Relaxed surfaces of LiMgPtGa (P-3m1)

Miller indices refer to the conventional cell with roughly a = 4.4 Å, c = 8.1 Å. A slab's termination, or an adsorbate's site, needn't be the most stable one. Unless it was free, the lattice is the bulk crystal's, which may come from another functional.

A (0001) slab (4 Ga, 4 Li, 4 Mg and 4 Pt atoms), relaxed in r2SCAN+rVV10:
16
Lattice="4.3011 0 0 -2.1505 3.7248 0 0 0 29.6378" pbc="T T F"
Li 2.151 1.242 7.129
Ga 0 0 8.366
Pt 0 2.483 8.704
Mg 2.151 1.242 9.911
Mg 0 2.483 11.474
Pt 2.151 1.242 12.661
Ga 0 0 13.144
Li 0 2.483 14.287
Li 2.151 1.242 15.351
Ga 0 0 16.494
Pt 0 2.483 16.977
Mg 2.151 1.242 18.164
Mg 0 2.483 19.727
Pt 2.151 1.242 20.933
Ga 0 0 21.272
Li 0 2.483 22.509
